Relaxed structures from a DFT study of the reaction HfCl4 → HfCl3* + Cl* (dissociative adsorption) on bare wurtzite ZnO(10-10)

They can include metastable forms and reference structures, such as a clean host or a free molecule. Learned potentials proposed many of the starting structures, and made any amorphous part.

A slab (64 O and 64 Zn atoms), relaxed in r2SCAN+rVV10 with the first 64 atoms held:
128
Lattice="12.9027 0 0 0 10.3924 0 0 0 25" pbc="T T F"
O 1.611 1.972 6
O 4.837 1.972 6
O 8.062 1.972 6
O 11.288 1.972 6
O 1.611 7.168 6
O 4.837 7.168 6
O 8.062 7.168 6
O 11.288 7.168 6
Zn 1.607 0.163 6.344
Zn 4.833 0.163 6.344
Zn 8.059 0.163 6.344
Zn 11.284 0.163 6.344
Zn 1.607 5.359 6.344
Zn 4.833 5.359 6.344
Zn 8.059 5.359 6.344
Zn 11.284 5.359 6.344
Zn 3.224 2.578 6.815
Zn 6.45 2.578 6.815
Zn 9.675 2.578 6.815
Zn 12.901 2.578 6.815
Zn 3.224 7.774 6.815
Zn 6.45 7.774 6.815
Zn 9.675 7.774 6.815
Zn 12.901 7.774 6.815
O 3.22 4.541 6.964
O 6.446 4.541 6.964
O 9.671 4.541 6.964
O 12.897 4.541 6.964
O 3.22 9.737 6.964
O 6.446 9.737 6.964
O 9.671 9.737 6.964
O 12.897 9.737 6.964
O 0.003 1.941 8.765
O 3.228 1.941 8.765
O 6.454 1.941 8.765
O 9.68 1.941 8.765
O 0.003 7.137 8.765
O 3.228 7.137 8.765
O 6.454 7.137 8.765
O 9.68 7.137 8.765
Zn -0.001 5.179 8.878
Zn 3.225 5.179 8.878
Zn 6.45 5.179 8.878
Zn 9.676 5.179 8.878
Zn -0.001 10.376 8.878
Zn 3.225 10.376 8.878
Zn 6.45 10.376 8.878
Zn 9.676 10.376 8.878
Zn 1.616 2.556 9.675
Zn 4.841 2.556 9.675
Zn 8.067 2.556 9.675
Zn 11.293 2.556 9.675
Zn 1.616 7.752 9.675
Zn 4.841 7.752 9.675
Zn 8.067 7.752 9.675
Zn 11.293 7.752 9.675
O 1.612 4.53 9.758
O 4.838 4.53 9.758
O 8.064 4.53 9.758
O 11.289 4.53 9.758
O 1.612 9.726 9.758
O 4.838 9.726 9.758
O 8.064 9.726 9.758
O 11.289 9.726 9.758
O 1.615 1.933 11.559
O 4.84 1.933 11.559
O 8.066 1.933 11.559
O 11.291 1.933 11.559
Zn 1.613 5.154 11.641
Zn 4.839 5.154 11.641
Zn 8.064 5.154 11.641
Zn 11.291 5.154 11.641
O 1.614 7.129 11.559
O 4.84 7.129 11.559
O 8.065 7.129 11.559
O 11.292 7.129 11.559
Zn 1.614 10.351 11.641
Zn 4.839 10.351 11.641
Zn 8.065 10.351 11.641
Zn 11.29 10.351 11.641
Zn 0.002 2.58 12.44
Zn 3.227 2.582 12.44
Zn 6.453 2.582 12.44
Zn 9.679 2.583 12.44
Zn 0.002 7.779 12.44
Zn 3.227 7.778 12.44
Zn 6.453 7.778 12.44
Zn 9.679 7.777 12.44
O 0 4.538 12.551
O 3.226 4.539 12.551
O 6.452 4.539 12.552
O 9.678 4.54 12.551
O 0.001 9.737 12.551
O 3.226 9.735 12.551
O 6.452 9.736 12.551
O 9.678 9.735 12.551
O 0.003 1.946 14.353
O 3.227 1.945 14.353
O 6.453 1.945 14.352
O 9.679 1.946 14.352
O 0.001 7.141 14.352
O 3.228 7.142 14.353
O 6.453 7.142 14.353
O 9.678 7.141 14.353
Zn 0 5.178 14.499
Zn 3.226 5.178 14.499
Zn 6.452 5.178 14.5
Zn 9.678 5.177 14.5
Zn 0.002 10.374 14.5
Zn 3.227 10.374 14.499
Zn 6.452 10.374 14.499
Zn 9.679 10.374 14.498
Zn 1.615 2.766 14.972
Zn 4.84 2.765 14.971
Zn 8.066 2.764 14.971
Zn 11.292 2.764 14.972
Zn 1.614 7.96 14.971
Zn 4.84 7.961 14.972
Zn 8.066 7.961 14.971
Zn 11.291 7.961 14.971
O 1.613 4.575 15.316
O 4.839 4.573 15.317
O 8.065 4.572 15.317
O 11.29 4.573 15.317
O 1.614 9.769 15.317
O 4.84 9.77 15.317
O 8.066 9.77 15.316
O 11.291 9.77 15.316

A slab (4 Cl, 1 Hf, 64 O and 64 Zn atoms), relaxed in r2SCAN+rVV10 with the first 64 atoms held:
133
Lattice="12.9027 0 0 0 10.3924 0 0 0 25" pbc="T T F"
O 1.611 1.972 6
O 4.837 1.972 6
O 8.062 1.972 6
O 11.288 1.972 6
O 1.611 7.168 6
O 4.837 7.168 6
O 8.062 7.168 6
O 11.288 7.168 6
Zn 1.607 0.163 6.344
Zn 4.833 0.163 6.344
Zn 8.059 0.163 6.344
Zn 11.284 0.163 6.344
Zn 1.607 5.359 6.344
Zn 4.833 5.359 6.344
Zn 8.059 5.359 6.344
Zn 11.284 5.359 6.344
Zn 3.224 2.578 6.815
Zn 6.45 2.578 6.815
Zn 9.675 2.578 6.815
Zn 12.901 2.578 6.815
Zn 3.224 7.774 6.815
Zn 6.45 7.774 6.815
Zn 9.675 7.774 6.815
Zn 12.901 7.774 6.815
O 3.22 4.541 6.964
O 6.446 4.541 6.964
O 9.671 4.541 6.964
O 12.897 4.541 6.964
O 3.22 9.737 6.964
O 6.446 9.737 6.964
O 9.671 9.737 6.964
O 12.897 9.737 6.964
O 0.003 1.941 8.765
O 3.228 1.941 8.765
O 6.454 1.941 8.765
O 9.68 1.941 8.765
O 0.003 7.137 8.765
O 3.228 7.137 8.765
O 6.454 7.137 8.765
O 9.68 7.137 8.765
Zn -0.001 5.179 8.878
Zn 3.225 5.179 8.878
Zn 6.45 5.179 8.878
Zn 9.676 5.179 8.878
Zn -0.001 10.376 8.878
Zn 3.225 10.376 8.878
Zn 6.45 10.376 8.878
Zn 9.676 10.376 8.878
Zn 1.616 2.556 9.675
Zn 4.841 2.556 9.675
Zn 8.067 2.556 9.675
Zn 11.293 2.556 9.675
Zn 1.616 7.752 9.675
Zn 4.841 7.752 9.675
Zn 8.067 7.752 9.675
Zn 11.293 7.752 9.675
O 1.612 4.53 9.758
O 4.838 4.53 9.758
O 8.064 4.53 9.758
O 11.289 4.53 9.758
O 1.612 9.726 9.758
O 4.838 9.726 9.758
O 8.064 9.726 9.758
O 11.289 9.726 9.758
O 1.593 1.936 11.575
O 4.862 1.936 11.575
O 8.089 1.959 11.576
O 11.269 1.959 11.576
Zn 1.616 5.162 11.64
Zn 4.836 5.162 11.64
Zn 8.04 5.172 11.629
Zn 11.315 5.173 11.629
O 1.602 7.146 11.575
O 4.851 7.146 11.575
O 8.058 7.142 11.56
O 11.299 7.142 11.56
Zn 8 10.389 11.575
Zn 11.355 10.389 11.575
Zn 1.612 10.353 11.656
Zn 4.84 10.353 11.656
O 9.678 9.665 12.295
Zn 3.227 2.573 12.445
Zn 6.481 2.587 12.5
Zn 12.876 2.586 12.501
Zn 9.679 2.695 12.483
O 0.008 4.546 12.545
O 3.226 4.535 12.541
O 6.444 4.547 12.545
O 9.678 4.627 12.525
Zn 9.678 7.701 12.5
Zn 3.227 7.773 12.452
Zn 6.472 7.781 12.479
Zn 12.885 7.782 12.479
O 3.226 9.735 12.57
O 6.47 9.749 12.591
O 12.885 9.75 12.592
Zn 9.679 0.2 13.904
O 3.227 1.927 14.366
O 6.51 1.934 14.391
O 12.848 1.935 14.392
O 9.679 2.043 14.374
O 3.227 7.134 14.375
O 9.678 7.146 14.402
O 6.477 7.16 14.387
O 12.879 7.159 14.386
Zn 9.678 5.131 14.494
Zn 3.226 5.152 14.495
Zn 6.46 5.154 14.489
Zn 12.896 5.154 14.488
Zn 3.226 10.357 14.53
Zn 6.499 10.379 14.515
Zn 12.857 10.379 14.517
Zn 1.59 2.724 14.977
Zn 4.866 2.724 14.976
Zn 1.612 7.935 14.999
Zn 4.841 7.936 14.999
O 8.335 9.788 15.16
O 11.021 9.787 15.16
O 1.61 4.545 15.288
O 4.843 4.545 15.289
O 8.062 4.57 15.303
O 11.294 4.57 15.304
Zn 8.061 7.737 15.269
Zn 11.296 7.737 15.271
O 1.567 9.758 15.308
O 4.886 9.759 15.309
Zn 8.068 2.7 15.357
Zn 11.29 2.7 15.359
Hf 9.677 9.984 16.65
Cl 8.064 1.427 17.362
Cl 11.294 1.426 17.362
Cl 8.08 8.186 17.562
Cl 11.277 8.186 17.563

A slab (4 Cl, 1 Hf, 64 O and 64 Zn atoms), relaxed in r2SCAN+rVV10 with the first 64 atoms held:
133
Lattice="12.9027 0 0 0 10.3924 0 0 0 25" pbc="T T F"
O 1.611 1.972 6
O 4.837 1.972 6
O 8.062 1.972 6
O 11.288 1.972 6
O 1.611 7.168 6
O 4.837 7.168 6
O 8.062 7.168 6
O 11.288 7.168 6
Zn 1.607 0.163 6.344
Zn 4.833 0.163 6.344
Zn 8.059 0.163 6.344
Zn 11.284 0.163 6.344
Zn 1.607 5.359 6.344
Zn 4.833 5.359 6.344
Zn 8.059 5.359 6.344
Zn 11.284 5.359 6.344
Zn 3.224 2.578 6.815
Zn 6.45 2.578 6.815
Zn 9.675 2.578 6.815
Zn 12.901 2.578 6.815
Zn 3.224 7.774 6.815
Zn 6.45 7.774 6.815
Zn 9.675 7.774 6.815
Zn 12.901 7.774 6.815
O 3.22 4.541 6.964
O 6.446 4.541 6.964
O 9.671 4.541 6.964
O 12.897 4.541 6.964
O 3.22 9.737 6.964
O 6.446 9.737 6.964
O 9.671 9.737 6.964
O 12.897 9.737 6.964
O 0.003 1.941 8.765
O 3.228 1.941 8.765
O 6.454 1.941 8.765
O 9.68 1.941 8.765
O 0.003 7.137 8.765
O 3.228 7.137 8.765
O 6.454 7.137 8.765
O 9.68 7.137 8.765
Zn -0.001 5.179 8.878
Zn 3.225 5.179 8.878
Zn 6.45 5.179 8.878
Zn 9.676 5.179 8.878
Zn -0.001 10.376 8.878
Zn 3.225 10.376 8.878
Zn 6.45 10.376 8.878
Zn 9.676 10.376 8.878
Zn 1.616 2.556 9.675
Zn 4.841 2.556 9.675
Zn 8.067 2.556 9.675
Zn 11.293 2.556 9.675
Zn 1.616 7.752 9.675
Zn 4.841 7.752 9.675
Zn 8.067 7.752 9.675
Zn 11.293 7.752 9.675
O 1.612 4.53 9.758
O 4.838 4.53 9.758
O 8.064 4.53 9.758
O 11.289 4.53 9.758
O 1.612 9.726 9.758
O 4.838 9.726 9.758
O 8.064 9.726 9.758
O 11.289 9.726 9.758
O 1.661 7.123 11.532
O 11.245 7.123 11.532
O 1.608 1.949 11.565
O 4.822 1.925 11.571
O 8.084 1.925 11.571
O 11.298 1.949 11.565
Zn 1.639 5.15 11.63
Zn 11.265 5.15 11.63
Zn 4.846 5.166 11.637
Zn 8.058 5.166 11.637
O 4.826 7.152 11.586
O 8.08 7.152 11.586
Zn 1.673 10.388 11.593
Zn 11.23 10.388 11.592
Zn 4.823 10.343 11.67
Zn 8.082 10.343 11.671
Zn 0.002 7.732 12.326
Zn 6.453 2.565 12.445
O 0.001 9.706 12.383
Zn 0.002 2.61 12.491
Zn 3.207 2.585 12.493
Zn 9.699 2.585 12.492
O 0 4.549 12.473
O 3.243 4.547 12.545
O 6.452 4.531 12.539
O 9.661 4.548 12.545
Zn 3.208 7.775 12.507
Zn 6.453 7.78 12.456
Zn 9.698 7.775 12.507
O 3.19 9.743 12.636
O 6.452 9.74 12.578
O 9.714 9.743 12.636
Zn 0.001 0.028 14.112
O 0.002 7.144 14.16
O 0.002 1.935 14.369
O 3.173 1.926 14.376
O 6.453 1.933 14.371
O 9.734 1.926 14.375
Zn 0.001 5.156 14.394
O 6.453 7.136 14.38
O 3.174 7.179 14.439
O 9.731 7.18 14.439
Zn 6.453 5.15 14.491
Zn 3.224 5.167 14.486
Zn 9.68 5.168 14.487
Zn 6.452 10.363 14.541
Zn 3.16 10.377 14.579
Zn 9.745 10.377 14.579
Zn 4.808 2.727 14.973
Zn 8.099 2.726 14.973
Zn 4.837 7.938 15.005
Zn 8.068 7.939 15.005
O 1.595 4.592 15.237
O 11.309 4.592 15.238
Zn 1.513 7.743 15.188
Zn 11.392 7.744 15.187
Zn 1.597 2.725 15.289
Zn 11.31 2.725 15.289
O 4.834 4.549 15.286
O 8.07 4.548 15.286
O 4.798 9.758 15.329
O 8.107 9.76 15.329
O 1.395 9.732 15.444
O 11.511 9.732 15.445
Hf 0.002 10.183 16.928
Cl 0.003 7.515 17.115
Cl 1.673 1.638 17.337
Cl 11.236 1.64 17.337
Cl 0.003 9.834 19.256

A slab (4 Cl, 1 Hf, 64 O and 64 Zn atoms), relaxed in r2SCAN+rVV10 with the first 64 atoms held:
133
Lattice="12.9027 0 0 0 10.3924 0 0 0 25" pbc="T T F"
O 1.611 1.972 6
O 4.837 1.972 6
O 8.062 1.972 6
O 11.288 1.972 6
O 1.611 7.168 6
O 4.837 7.168 6
O 8.062 7.168 6
O 11.288 7.168 6
Zn 1.607 0.163 6.344
Zn 4.833 0.163 6.344
Zn 8.059 0.163 6.344
Zn 11.284 0.163 6.344
Zn 1.607 5.359 6.344
Zn 4.833 5.359 6.344
Zn 8.059 5.359 6.344
Zn 11.284 5.359 6.344
Zn 3.224 2.578 6.815
Zn 6.45 2.578 6.815
Zn 9.675 2.578 6.815
Zn 12.901 2.578 6.815
Zn 3.224 7.774 6.815
Zn 6.45 7.774 6.815
Zn 9.675 7.774 6.815
Zn 12.901 7.774 6.815
O 3.22 4.541 6.964
O 6.446 4.541 6.964
O 9.671 4.541 6.964
O 12.897 4.541 6.964
O 3.22 9.737 6.964
O 6.446 9.737 6.964
O 9.671 9.737 6.964
O 12.897 9.737 6.964
O 0.003 1.941 8.765
O 3.228 1.941 8.765
O 6.454 1.941 8.765
O 9.68 1.941 8.765
O 0.003 7.137 8.765
O 3.228 7.137 8.765
O 6.454 7.137 8.765
O 9.68 7.137 8.765
Zn -0.001 5.179 8.878
Zn 3.225 5.179 8.878
Zn 6.45 5.179 8.878
Zn 9.676 5.179 8.878
Zn -0.001 10.376 8.878
Zn 3.225 10.376 8.878
Zn 6.45 10.376 8.878
Zn 9.676 10.376 8.878
Zn 1.616 2.556 9.675
Zn 4.841 2.556 9.675
Zn 8.067 2.556 9.675
Zn 11.293 2.556 9.675
Zn 1.616 7.752 9.675
Zn 4.841 7.752 9.675
Zn 8.067 7.752 9.675
Zn 11.293 7.752 9.675
O 1.612 4.53 9.758
O 4.838 4.53 9.758
O 8.064 4.53 9.758
O 11.289 4.53 9.758
O 1.612 9.726 9.758
O 4.838 9.726 9.758
O 8.064 9.726 9.758
O 11.289 9.726 9.758
O 1.631 1.925 11.544
O 11.293 1.934 11.549
O 4.817 1.929 11.573
O 8.06 1.909 11.568
Zn 1.667 5.2 11.605
Zn 4.845 5.156 11.644
Zn 8.041 5.18 11.618
Zn 11.262 5.201 11.608
O 4.833 7.138 11.578
O 1.608 7.166 11.57
O 8.091 7.157 11.578
O 11.29 7.165 11.565
Zn 1.653 10.353 11.611
Zn 11.249 10.363 11.603
Zn 4.824 10.344 11.667
Zn 8.078 10.323 11.676
Zn 0.025 2.638 12.365
Zn 6.44 2.572 12.447
O 0.008 4.583 12.425
Zn 9.678 2.533 12.453
Zn 3.202 2.57 12.511
O 3.233 4.536 12.545
O 9.663 4.497 12.473
Zn 3.214 7.779 12.49
Zn 6.459 7.755 12.472
Zn 9.712 7.811 12.506
Zn 12.893 7.764 12.521
O 12.893 9.736 12.461
O 6.459 4.538 12.556
O 3.202 9.742 12.616
O 6.448 9.717 12.565
O 9.715 9.778 12.659
Zn 12.898 0.167 14.173
O 0 2.107 14.262
Zn 0.165 5.122 14.304
Zn 9.516 5.114 14.34
O 9.663 7.096 14.346
O 3.16 1.9 14.397
O 6.429 1.902 14.354
O 9.751 1.979 14.405
O 0.021 7.128 14.372
O 3.218 7.147 14.387
O 6.486 7.137 14.403
Zn 3.251 5.157 14.496
Zn 6.451 5.156 14.522
Zn 6.439 10.33 14.519
Zn 3.128 10.333 14.577
Zn 9.806 10.376 14.628
Zn 4.795 2.696 14.984
Zn 8.054 2.654 14.995
Zn 11.327 2.917 14.981
Zn 4.851 7.925 15.01
Zn 8.118 7.973 15.022
O 11.296 4.797 15.154
Zn 1.605 2.681 15.329
O 4.847 4.514 15.301
O 8.048 4.477 15.321
O 1.643 4.557 15.288
Zn 1.622 7.731 15.288
O 1.369 9.733 15.338
O 4.79 9.748 15.313
O 8.119 9.8 15.303
Zn 11.295 6.86 15.406
O 11.526 10.185 15.57
Hf 12.838 9.758 16.945
Cl 1.104 1.632 17.29
Cl 11.134 7.771 17.396
Cl 1.521 7.838 17.588
Cl 12.059 10.371 19.095

A slab (4 Cl, 1 Hf, 64 O and 64 Zn atoms), relaxed in r2SCAN+rVV10 with the first 64 atoms held:
133
Lattice="12.9027 0 0 0 10.3924 0 0 0 25" pbc="T T F"
O 1.611 1.972 6
O 4.837 1.972 6
O 8.062 1.972 6
O 11.288 1.972 6
O 1.611 7.168 6
O 4.837 7.168 6
O 8.062 7.168 6
O 11.288 7.168 6
Zn 1.607 0.163 6.344
Zn 4.833 0.163 6.344
Zn 8.059 0.163 6.344
Zn 11.284 0.163 6.344
Zn 1.607 5.359 6.344
Zn 4.833 5.359 6.344
Zn 8.059 5.359 6.344
Zn 11.284 5.359 6.344
Zn 3.224 2.578 6.815
Zn 6.45 2.578 6.815
Zn 9.676 2.578 6.815
Zn 12.901 2.578 6.815
Zn 3.224 7.774 6.815
Zn 6.45 7.774 6.815
Zn 9.676 7.774 6.815
Zn 12.901 7.774 6.815
O 3.22 4.541 6.964
O 6.446 4.541 6.964
O 9.672 4.541 6.964
O 12.897 4.541 6.964
O 3.22 9.737 6.964
O 6.446 9.737 6.964
O 9.672 9.737 6.964
O 12.897 9.737 6.964
O 0.003 1.941 8.765
O 3.228 1.941 8.765
O 6.454 1.941 8.765
O 9.68 1.941 8.765
O 0.003 7.137 8.765
O 3.228 7.137 8.765
O 6.454 7.137 8.765
O 9.68 7.137 8.765
Zn -0.001 5.179 8.878
Zn 3.225 5.179 8.878
Zn 6.45 5.179 8.878
Zn 9.676 5.179 8.878
Zn -0.001 10.376 8.878
Zn 3.225 10.376 8.878
Zn 6.45 10.376 8.878
Zn 9.676 10.376 8.878
Zn 1.616 2.556 9.675
Zn 4.841 2.556 9.675
Zn 8.067 2.556 9.675
Zn 11.293 2.556 9.675
Zn 1.616 7.752 9.675
Zn 4.841 7.752 9.675
Zn 8.067 7.752 9.675
Zn 11.293 7.752 9.675
O 1.612 4.53 9.758
O 4.838 4.53 9.758
O 8.064 4.53 9.758
O 11.289 4.53 9.758
O 1.612 9.726 9.758
O 4.838 9.726 9.758
O 8.064 9.726 9.758
O 11.289 9.726 9.758
O 1.622 1.945 11.56
O 4.828 1.949 11.575
O 8.077 1.949 11.575
O 11.284 1.945 11.56
Zn 1.678 5.193 11.575
Zn 11.225 5.193 11.575
O 4.818 7.132 11.575
O 8.087 7.132 11.576
O 1.592 7.155 11.576
O 11.314 7.155 11.576
Zn 1.638 10.368 11.629
Zn 4.842 10.358 11.64
Zn 8.062 10.358 11.64
Zn 11.266 10.368 11.629
Zn 4.838 5.157 11.656
Zn 8.066 5.157 11.656
O 0 4.468 12.295
Zn 6.453 7.769 12.445
Zn 0.002 2.505 12.499
Zn 3.207 2.585 12.479
Zn 6.453 2.578 12.452
Zn 9.698 2.585 12.479
Zn 3.199 7.783 12.5
Zn 9.707 7.783 12.501
Zn 0.002 7.891 12.483
O 3.234 9.743 12.545
O 6.452 9.731 12.541
O 9.67 9.743 12.546
O 0 9.823 12.525
O 6.452 4.539 12.571
O 3.208 4.553 12.592
O 9.696 4.553 12.592
Zn 0 5.396 13.905
O 6.452 1.938 14.374
O 0.001 1.95 14.402
O 3.203 1.963 14.387
O 9.703 1.963 14.387
O 3.17 7.131 14.392
O 6.453 7.124 14.367
O 9.735 7.131 14.392
O 0.001 7.238 14.375
Zn 3.179 5.182 14.516
Zn 6.453 5.161 14.53
Zn 9.725 5.183 14.517
Zn 0.001 10.327 14.494
Zn 3.219 10.35 14.489
Zn 6.452 10.348 14.495
Zn 9.686 10.35 14.489
Zn 4.838 2.74 15
Zn 8.067 2.739 14.999
Zn 4.814 7.92 14.977
Zn 8.091 7.921 14.977
O 1.343 4.591 15.161
O 11.561 4.591 15.161
Zn 1.618 2.54 15.271
Zn 11.287 2.541 15.27
O 4.793 4.563 15.309
O 8.112 4.562 15.309
O 4.836 9.74 15.289
O 8.068 9.742 15.289
O 1.617 9.766 15.304
O 11.288 9.766 15.304
Zn 1.612 7.896 15.358
Zn 11.293 7.896 15.358
Hf 0.002 4.787 16.651
Cl 1.617 6.622 17.362
Cl 11.29 6.623 17.362
Cl 1.6 2.989 17.563
Cl 11.308 2.989 17.564

A slab (4 Cl, 1 Hf, 64 O and 64 Zn atoms), relaxed in r2SCAN+rVV10 with the first 64 atoms held:
133
Lattice="12.9027 0 0 0 10.3924 0 0 0 25" pbc="T T F"
O 1.611 1.972 6
O 4.837 1.972 6
O 8.062 1.972 6
O 11.288 1.972 6
O 1.611 7.168 6
O 4.837 7.168 6
O 8.062 7.168 6
O 11.288 7.168 6
Zn 1.607 0.163 6.344
Zn 4.833 0.163 6.344
Zn 8.059 0.163 6.344
Zn 11.284 0.163 6.344
Zn 1.607 5.359 6.344
Zn 4.833 5.359 6.344
Zn 8.059 5.359 6.344
Zn 11.284 5.359 6.344
Zn 3.224 2.578 6.815
Zn 6.45 2.578 6.815
Zn 9.675 2.578 6.815
Zn 12.901 2.578 6.815
Zn 3.224 7.774 6.815
Zn 6.45 7.774 6.815
Zn 9.675 7.774 6.815
Zn 12.901 7.774 6.815
O 3.22 4.541 6.964
O 6.446 4.541 6.964
O 9.671 4.541 6.964
O 12.897 4.541 6.964
O 3.22 9.737 6.964
O 6.446 9.737 6.964
O 9.671 9.737 6.964
O 12.897 9.737 6.964
O 0.003 1.941 8.765
O 3.228 1.941 8.765
O 6.454 1.941 8.765
O 9.68 1.941 8.765
O 0.003 7.137 8.765
O 3.228 7.137 8.765
O 6.454 7.137 8.765
O 9.68 7.137 8.765
Zn -0.001 5.179 8.878
Zn 3.225 5.179 8.878
Zn 6.45 5.179 8.878
Zn 9.676 5.179 8.878
Zn -0.001 10.376 8.878
Zn 3.225 10.376 8.878
Zn 6.45 10.376 8.878
Zn 9.676 10.376 8.878
Zn 1.616 2.556 9.675
Zn 4.841 2.556 9.675
Zn 8.067 2.556 9.675
Zn 11.293 2.556 9.675
Zn 1.616 7.752 9.675
Zn 4.841 7.752 9.675
Zn 8.067 7.752 9.675
Zn 11.293 7.752 9.675
O 1.612 4.53 9.758
O 4.838 4.53 9.758
O 8.064 4.53 9.758
O 11.289 4.53 9.758
O 1.612 9.726 9.758
O 4.838 9.726 9.758
O 8.064 9.726 9.758
O 11.289 9.726 9.758
O 1.63 7.131 11.545
O 11.3 7.132 11.531
O 1.621 1.916 11.567
O 4.863 1.925 11.575
O 8.063 1.942 11.562
O 11.275 1.954 11.561
Zn 1.617 5.158 11.643
Zn 4.824 5.175 11.639
Zn 8.038 5.181 11.625
Zn 11.33 5.167 11.63
O 4.825 7.158 11.603
O 8.062 7.156 11.579
Zn 8.017 10.371 11.595
Zn 11.316 10.389 11.585
Zn 1.619 10.333 11.663
Zn 4.839 10.337 11.662
Zn 9.659 2.667 12.413
Zn 0.009 7.808 12.409
O 9.676 9.689 12.415
Zn 0.004 2.545 12.459
Zn 3.239 2.574 12.454
Zn 6.469 2.585 12.499
O 0.012 4.496 12.53
O 6.441 4.547 12.537
O 9.679 4.607 12.509
Zn 3.184 7.749 12.549
Zn 9.711 7.71 12.48
Zn 6.454 7.782 12.489
O 3.227 4.536 12.556
O 3.23 9.715 12.568
O 6.478 9.751 12.61
O 12.859 9.777 12.586
Zn 9.659 0.058 14.121
O 0.006 7.159 14.209
O 9.696 1.97 14.287
O 3.24 1.89 14.359
O 6.523 1.935 14.411
O 12.839 1.87 14.386
Zn 0.05 5.212 14.45
Zn 9.671 5.219 14.442
O 6.47 7.177 14.416
O 9.766 7.227 14.399
Zn 3.205 5.167 14.521
Zn 6.441 5.167 14.476
O 3.137 7.148 14.481
Zn 3.21 10.302 14.532
Zn 12.867 10.3 14.526
Zn 6.477 10.37 14.534
Zn 1.596 2.667 14.965
Zn 4.855 2.721 14.97
Zn 11.287 2.836 14.954
Zn 4.792 7.91 15.022
Zn 8.112 2.736 15.241
O 8.077 4.605 15.246
Zn 8.091 7.748 15.222
O 1.598 4.481 15.273
O 4.838 4.542 15.282
O 11.299 4.644 15.25
O 1.571 9.728 15.298
O 4.877 9.738 15.327
Zn 11.408 7.585 15.362
Zn 1.478 7.835 15.359
O 8.228 9.776 15.376
O 11.046 9.782 15.514
Hf 9.659 9.918 16.884
Cl 12.817 7.39 17.146
Cl 8.738 1.778 17.326
Cl 8.822 7.671 17.483
Cl 10.849 10.079 18.904

A slab (4 Cl, 1 Hf, 64 O and 64 Zn atoms), relaxed in r2SCAN+rVV10 with the first 64 atoms held:
133
Lattice="12.9027 0 0 0 10.3924 0 0 0 25" pbc="T T F"
O 1.611 1.972 6
O 4.837 1.972 6
O 8.062 1.972 6
O 11.288 1.972 6
O 1.611 7.168 6
O 4.837 7.168 6
O 8.062 7.168 6
O 11.288 7.168 6
Zn 1.607 0.163 6.344
Zn 4.833 0.163 6.344
Zn 8.059 0.163 6.344
Zn 11.284 0.163 6.344
Zn 1.607 5.359 6.344
Zn 4.833 5.359 6.344
Zn 8.059 5.359 6.344
Zn 11.284 5.359 6.344
Zn 3.224 2.578 6.815
Zn 6.45 2.578 6.815
Zn 9.675 2.578 6.815
Zn 12.901 2.578 6.815
Zn 3.224 7.774 6.815
Zn 6.45 7.774 6.815
Zn 9.675 7.774 6.815
Zn 12.901 7.774 6.815
O 3.22 4.541 6.964
O 6.446 4.541 6.964
O 9.671 4.541 6.964
O 12.897 4.541 6.964
O 3.22 9.737 6.964
O 6.446 9.737 6.964
O 9.671 9.737 6.964
O 12.897 9.737 6.964
O 0.003 1.941 8.765
O 3.228 1.941 8.765
O 6.454 1.941 8.765
O 9.68 1.941 8.765
O 0.003 7.137 8.765
O 3.228 7.137 8.765
O 6.454 7.137 8.765
O 9.68 7.137 8.765
Zn -0.001 5.179 8.878
Zn 3.225 5.179 8.878
Zn 6.45 5.179 8.878
Zn 9.676 5.179 8.878
Zn -0.001 10.376 8.878
Zn 3.225 10.376 8.878
Zn 6.45 10.376 8.878
Zn 9.676 10.376 8.878
Zn 1.616 2.556 9.675
Zn 4.841 2.556 9.675
Zn 8.067 2.556 9.675
Zn 11.293 2.556 9.675
Zn 1.616 7.752 9.675
Zn 4.841 7.752 9.675
Zn 8.067 7.752 9.675
Zn 11.293 7.752 9.675
O 1.612 4.53 9.758
O 4.838 4.53 9.758
O 8.064 4.53 9.758
O 11.289 4.53 9.758
O 1.612 9.726 9.758
O 4.838 9.726 9.758
O 8.064 9.726 9.758
O 11.289 9.726 9.758
O 8.056 1.913 11.546
O 11.312 1.947 11.543
O 1.65 7.13 11.545
Zn 1.653 0.002 11.592
Zn 11.237 0 11.598
O 4.843 1.941 11.607
O 1.593 1.959 11.592
Zn 1.646 5.149 11.63
Zn 4.846 5.146 11.641
Zn 8.034 5.155 11.635
Zn 11.285 5.165 11.623
O 4.83 7.136 11.569
O 8.048 7.141 11.564
O 11.283 7.143 11.551
Zn 8.074 10.343 11.662
Zn 4.844 10.362 11.66
Zn 9.675 2.617 12.417
Zn 0.025 7.728 12.397
Zn 9.667 7.754 12.436
O 12.896 9.706 12.436
Zn 6.494 2.546 12.543
Zn 3.212 2.573 12.515
Zn 12.872 2.643 12.505
O 3.238 4.534 12.548
O 6.443 4.511 12.537
O 0.01 4.585 12.502
O 9.668 4.573 12.498
Zn 3.226 7.782 12.476
Zn 6.438 7.777 12.46
O 6.455 9.739 12.593
O 9.713 9.713 12.613
O 3.2 9.752 12.602
Zn 0.037 0.116 14.128
O 9.729 1.919 14.206
O 0.023 7.169 14.29
O 3.161 1.934 14.439
O 12.819 1.992 14.404
Zn 0.007 5.143 14.445
O 6.436 7.085 14.36
O 9.682 7.137 14.36
O 3.224 7.152 14.383
Zn 9.613 0.047 14.499
O 6.544 1.941 14.478
Zn 3.241 5.139 14.487
Zn 6.459 5.084 14.494
Zn 9.669 5.11 14.456
Zn 3.203 10.373 14.526
Zn 6.471 10.373 14.565
Zn 4.855 2.684 15.006
Zn 11.298 7.827 14.957
Zn 4.86 7.931 14.996
Zn 8.039 7.873 14.997
O 11.304 4.593 15.236
Zn 1.625 7.734 15.203
Zn 8.229 2.64 15.349
Zn 1.552 2.724 15.276
Zn 11.169 2.717 15.338
O 4.833 4.512 15.298
O 8.075 4.519 15.257
O 1.613 4.591 15.276
O 4.81 9.749 15.33
O 8.106 9.686 15.334
O 1.452 9.761 15.367
O 11.555 9.691 15.537
Hf 0.056 9.89 16.906
Cl 9.754 2.064 17.104
Cl 0.971 1.721 17.402
Cl 0.936 7.637 17.443
Cl 11.758 9.801 18.921
